Relaxed structures from a DFT study of these cases:
- a 2-atom Ni cluster on bare AlN(10-10)
- a single Ni adatom on bare AlN(10-10)
- a 3-atom Ni cluster on bare AlN(10-10)
- a 4-atom Ni cluster on bare AlN(10-10)
- a 5-atom Ni cluster on bare AlN(10-10)
- a 6-atom Ni cluster on bare AlN(10-10)

They can include metastable forms and reference structures, such as a clean host or a free molecule. Learned potentials proposed many of the starting structures, and made any amorphous part.

A slab (Al48N48Ni6, net moment 4 μB), relaxed in PBEsol with the first 48 atoms held:
102
Lattice="10.556 0 0 -4.6852 8.7729 0 0 0 27.4" pbc="T T F"
N 8.3 0.931 2
N 0.482 2.393 2
N 3.22 3.856 2
N 5.958 5.318 2
N -1.861 6.78 2
N 0.877 8.242 2
Al 1.306 0.851 2.201
Al 4.044 2.313 2.201
Al 6.782 3.775 2.201
Al -1.037 5.237 2.201
Al 1.701 6.699 2.201
Al 4.439 8.161 2.201
Al 6.656 0.716 2.763
N 3.024 0.928 2.84
Al -1.162 2.178 2.763
N 5.762 2.39 2.84
Al 1.576 3.64 2.763
N -2.057 3.853 2.84
Al 4.313 5.102 2.763
N 0.681 5.315 2.84
Al -3.505 6.564 2.763
N 3.419 6.777 2.84
Al -0.767 8.026 2.763
N -4.399 8.239 2.84
N 6.92 0.221 4.64
N -0.898 1.683 4.64
N 1.84 3.146 4.64
N 4.577 4.608 4.64
N -3.241 6.07 4.64
N -0.503 7.532 4.64
Al -0.01 0.019 4.68
Al 2.728 1.482 4.68
Al 5.466 2.944 4.68
Al -2.352 4.406 4.68
Al 0.386 5.868 4.68
Al 3.124 7.33 4.68
Al 5.277 0.003 5.512
N 1.644 0.218 5.535
Al 8.015 1.465 5.512
N 4.381 1.681 5.535
Al 0.197 2.927 5.512
N 7.119 3.143 5.535
Al 2.935 4.389 5.512
N -0.699 4.605 5.535
Al 5.672 5.852 5.512
N 2.039 6.067 5.535
Al -2.146 7.314 5.512
N 4.776 7.529 5.535
Al 1.365 0.74 7.34
N 8.263 0.938 7.341
N 0.47 2.415 7.329
N 3.235 3.89 7.341
Al -0.978 5.128 7.34
N 5.945 5.338 7.317
N -1.871 6.799 7.294
N 0.867 8.264 7.317
Al 4.122 2.206 7.357
Al 6.837 3.66 7.35
Al 1.765 6.589 7.35
Al 4.484 8.037 7.357
N 3.001 0.969 8.218
Al 9.372 2.186 8.18
Al 1.581 3.663 8.18
N -2.06 3.858 8.228
N 0.679 5.321 8.228
Al -3.523 6.612 8.173
Al -0.797 8.068 8.173
N -4.421 8.281 8.218
Al 6.61 0.724 8.251
N 5.761 2.425 8.276
Al 4.332 5.145 8.251
N 3.391 6.796 8.275
N -3.217 6.069 9.915
N -0.515 7.512 9.916
N 9.653 1.633 10.025
N 1.884 3.121 10.025
Al -2.351 4.407 10.033
Al 0.385 5.868 10.033
N 6.89 0.181 10.1
Al 2.817 1.442 10.073
N 4.628 4.61 10.1
Al 3.167 7.306 10.15
Al 5.845 8.697 10.073
Al 5.461 2.894 10.15
Al 7.953 1.527 10.719
Al 0.193 2.935 10.696
Al 2.917 4.475 10.719
N 1.643 0.219 10.85
N 4.405 1.636 10.922
N -0.652 4.516 10.858
Al -2.132 7.288 10.866
N 4.801 7.485 10.921
N 7.151 3.131 10.988
Al 5.765 5.936 10.965
N 2.03 6.034 10.988
Al 0.47 8.746 10.966
Ni -1.188 5.521 12.347
Ni 7.182 4.439 12.389
Ni 0.929 6.736 12.389
Ni 1.702 0.112 12.645
Ni -3.085 6.602 13.052
Ni -1.03 7.698 13.051

A slab (Al48N48Ni6, net moment 4 μB), relaxed in rev-vdW-DF2 with the first 48 atoms held:
102
Lattice="10.556 0 0 -4.6852 8.7729 0 0 0 27.4" pbc="T T F"
N 8.3 0.931 2
N 0.482 2.393 2
N 3.22 3.856 2
N 5.958 5.318 2
N -1.861 6.78 2
N 0.877 8.242 2
Al 1.306 0.851 2.201
Al 4.044 2.313 2.201
Al 6.782 3.775 2.201
Al -1.037 5.237 2.201
Al 1.701 6.699 2.201
Al 4.439 8.161 2.201
Al 6.656 0.716 2.763
N 3.024 0.928 2.84
Al -1.162 2.178 2.763
N 5.762 2.39 2.84
Al 1.576 3.64 2.763
N -2.057 3.853 2.84
Al 4.313 5.102 2.763
N 0.681 5.315 2.84
Al -3.505 6.564 2.763
N 3.419 6.777 2.84
Al -0.767 8.026 2.763
N -4.399 8.239 2.84
N 6.92 0.221 4.64
N -0.898 1.683 4.64
N 1.84 3.146 4.64
N 4.577 4.608 4.64
N -3.241 6.07 4.64
N -0.503 7.532 4.64
Al -0.01 0.019 4.68
Al 2.728 1.482 4.68
Al 5.466 2.944 4.68
Al -2.352 4.406 4.68
Al 0.386 5.868 4.68
Al 3.124 7.33 4.68
Al 5.277 0.003 5.512
N 1.644 0.218 5.535
Al 8.015 1.465 5.512
N 4.381 1.681 5.535
Al 0.197 2.927 5.512
N 7.119 3.143 5.535
Al 2.935 4.389 5.512
N -0.699 4.605 5.535
Al 5.672 5.852 5.512
N 2.039 6.067 5.535
Al -2.146 7.314 5.512
N 4.776 7.529 5.535
Al 1.366 0.738 7.346
N 8.266 0.939 7.346
N 0.471 2.415 7.334
N 3.232 3.888 7.346
Al -0.979 5.128 7.345
N 5.945 5.339 7.324
N -1.871 6.8 7.303
N 0.866 8.264 7.324
Al 4.121 2.204 7.363
Al 6.837 3.66 7.356
Al 1.766 6.589 7.356
Al 4.486 8.037 7.363
N 3.001 0.967 8.232
Al 9.374 2.188 8.194
Al 1.578 3.662 8.194
N -2.061 3.859 8.238
N 0.678 5.322 8.238
Al -3.521 6.609 8.193
Al -0.795 8.065 8.193
N -4.419 8.279 8.232
Al 6.613 0.725 8.26
N 5.76 2.424 8.284
Al 4.329 5.143 8.26
N 3.391 6.797 8.284
N -3.218 6.067 9.945
N -0.514 7.511 9.945
N 9.656 1.639 10.045
N 1.877 3.123 10.045
Al -2.351 4.404 10.047
Al 0.386 5.865 10.047
N 6.893 0.184 10.114
Al 2.81 1.443 10.091
N 4.623 4.61 10.114
Al 5.847 8.703 10.091
Al 5.461 2.895 10.163
Al 3.166 7.307 10.163
Al 0.19 2.94 10.741
Al 7.959 1.522 10.755
Al 2.918 4.468 10.755
N 1.647 0.212 10.875
N 4.402 1.638 10.936
N -0.658 4.527 10.878
Al -2.132 7.288 10.901
N 4.8 7.488 10.936
N 7.152 3.132 10.999
Al 5.755 5.934 10.99
N 2.029 6.033 10.999
Al 0.478 8.752 10.99
Ni -1.187 5.518 12.413
Ni 7.149 4.426 12.451
Ni 0.956 6.757 12.452
Ni 1.672 0.166 12.698
Ni -3.108 6.618 13.117
Ni -1.032 7.726 13.116

A slab (Al48N48Ni6, net moment 4 μB), relaxed in PBEsol with the first 48 atoms held:
102
Lattice="10.556 0 0 -4.6852 8.7729 0 0 0 27.4" pbc="T T F"
N 8.3 0.931 2
N 0.482 2.393 2
N 3.22 3.856 2
N 5.958 5.318 2
N -1.861 6.78 2
N 0.877 8.242 2
Al 1.306 0.851 2.201
Al 4.044 2.313 2.201
Al 6.782 3.775 2.201
Al -1.037 5.237 2.201
Al 1.701 6.699 2.201
Al 4.439 8.161 2.201
Al 6.656 0.716 2.763
N 3.024 0.928 2.84
Al -1.162 2.178 2.763
N 5.762 2.39 2.84
Al 1.576 3.64 2.763
N -2.057 3.853 2.84
Al 4.313 5.102 2.763
N 0.681 5.315 2.84
Al -3.505 6.564 2.763
N 3.419 6.777 2.84
Al -0.767 8.026 2.763
N -4.399 8.239 2.84
N 6.92 0.221 4.64
N -0.898 1.683 4.64
N 1.84 3.146 4.64
N 4.577 4.608 4.64
N -3.241 6.07 4.64
N -0.503 7.532 4.64
Al -0.01 0.019 4.68
Al 2.728 1.482 4.68
Al 5.466 2.944 4.68
Al -2.352 4.406 4.68
Al 0.386 5.868 4.68
Al 3.124 7.33 4.68
Al 5.277 0.003 5.512
N 1.644 0.218 5.535
Al 8.015 1.465 5.512
N 4.381 1.681 5.535
Al 0.197 2.927 5.512
N 7.119 3.143 5.535
Al 2.935 4.389 5.512
N -0.699 4.605 5.535
Al 5.672 5.852 5.512
N 2.039 6.067 5.535
Al -2.146 7.314 5.512
N 4.776 7.529 5.535
Al 1.362 0.74 7.349
N 8.288 0.949 7.308
N 0.474 2.413 7.308
Al 6.833 3.658 7.339
N 3.197 3.872 7.342
Al -0.969 5.129 7.338
N 5.939 5.336 7.326
N -1.865 6.805 7.326
Al 4.5 8.053 7.349
N 0.876 8.27 7.342
Al 4.099 2.192 7.356
Al 1.77 6.586 7.356
Al 6.669 0.754 8.23
Al -1.184 2.219 8.174
N 5.748 2.414 8.232
Al 1.536 3.65 8.23
N -2.076 3.89 8.197
Al 4.292 5.131 8.202
N 0.669 5.339 8.232
Al -3.519 6.59 8.183
Al -0.78 8.06 8.202
N -4.406 8.251 8.242
N 2.997 0.947 8.254
N 3.418 6.81 8.254
N -0.895 1.677 9.911
Al -2.324 4.354 10.023
N 4.584 4.576 10.043
N -3.225 6.039 10.005
N -0.48 7.508 10.043
Al -0.008 0.016 10.066
N 6.964 0.216 10.064
Al 2.754 1.46 10.118
Al 5.455 2.881 10.079
N 1.82 3.106 10.064
Al 0.444 5.842 10.079
Al 3.127 7.296 10.118
Al 5.246 0.117 10.692
Al 2.857 4.479 10.692
N 7.116 3.109 10.829
N -0.669 4.589 10.829
Al 5.665 5.877 10.767
Al -2.163 7.334 10.767
N 4.388 1.653 10.908
N 2.057 6.046 10.908
N 1.68 0.156 10.96
Al 8.098 1.49 10.965
Al 0.13 2.873 10.966
N 4.808 7.465 10.96
Ni 0.743 1 12.374
Ni 4.629 8.713 12.374
Ni 7.478 3.416 12.612
Ni -1.127 4.46 12.612
Ni -1.129 2.116 13.134
Ni -1.94 3.635 14.558

A slab (Al48N48Ni6, net moment 4 μB), relaxed in rev-vdW-DF2 with the first 48 atoms held:
102
Lattice="10.556 0 0 -4.6852 8.7729 0 0 0 27.4" pbc="T T F"
N 8.3 0.931 2
N 0.482 2.393 2
N 3.22 3.856 2
N 5.958 5.318 2
N -1.861 6.78 2
N 0.877 8.242 2
Al 1.306 0.851 2.201
Al 4.044 2.313 2.201
Al 6.782 3.775 2.201
Al -1.037 5.237 2.201
Al 1.701 6.699 2.201
Al 4.439 8.161 2.201
Al 6.656 0.716 2.763
N 3.024 0.928 2.84
Al -1.162 2.178 2.763
N 5.762 2.39 2.84
Al 1.576 3.64 2.763
N -2.057 3.853 2.84
Al 4.313 5.102 2.763
N 0.681 5.315 2.84
Al -3.505 6.564 2.763
N 3.419 6.777 2.84
Al -0.767 8.026 2.763
N -4.399 8.239 2.84
N 6.92 0.221 4.64
N -0.898 1.683 4.64
N 1.84 3.146 4.64
N 4.577 4.608 4.64
N -3.241 6.07 4.64
N -0.503 7.532 4.64
Al -0.01 0.019 4.68
Al 2.728 1.482 4.68
Al 5.466 2.944 4.68
Al -2.352 4.406 4.68
Al 0.386 5.868 4.68
Al 3.124 7.33 4.68
Al 5.277 0.003 5.512
N 1.644 0.218 5.535
Al 8.015 1.465 5.512
N 4.381 1.681 5.535
Al 0.197 2.927 5.512
N 7.119 3.143 5.535
Al 2.935 4.389 5.512
N -0.699 4.605 5.535
Al 5.672 5.852 5.512
N 2.039 6.067 5.535
Al -2.146 7.314 5.512
N 4.776 7.529 5.535
N 8.286 0.948 7.315
N 0.476 2.414 7.315
Al 6.833 3.657 7.342
Al -0.967 5.129 7.342
N 5.941 5.336 7.331
N -1.867 6.804 7.332
Al 1.364 0.739 7.354
Al 4.099 2.191 7.363
N 3.202 3.874 7.351
Al 1.772 6.585 7.363
Al 4.499 8.051 7.354
N 0.871 8.267 7.351
Al 6.666 0.749 8.241
Al -1.18 2.211 8.186
N 5.748 2.413 8.244
Al 1.542 3.65 8.241
N -2.073 3.884 8.201
Al 4.3 5.134 8.223
N 0.67 5.338 8.245
Al -3.519 6.59 8.203
Al -0.786 8.056 8.222
N -4.406 8.252 8.248
N 2.995 0.947 8.27
N 3.419 6.811 8.27
N -0.887 1.662 9.93
Al -2.334 4.369 10.017
N -3.231 6.053 10.02
N 6.965 0.212 10.086
Al 2.753 1.451 10.141
Al 5.451 2.888 10.093
N 1.821 3.104 10.085
N 4.587 4.586 10.069
Al 0.441 5.848 10.094
Al 3.136 7.292 10.141
N -0.49 7.511 10.069
Al -4.683 8.769 10.073
Al 5.248 0.109 10.73
Al 2.863 4.473 10.73
N 7.123 3.111 10.83
N -0.675 4.583 10.834
N 4.392 1.653 10.927
Al 5.686 5.852 10.868
N 2.056 6.043 10.928
Al -2.156 7.307 10.862
N 1.671 0.155 10.996
Al 8.093 1.5 10.973
Al 0.125 2.88 10.971
N 4.815 7.469 10.997
Ni 0.739 1.019 12.443
Ni 4.612 8.719 12.447
Ni 7.354 3.623 12.608
Ni -1.229 4.694 12.609
Ni 9.363 2.22 13.091
Ni -2.004 3.789 14.551
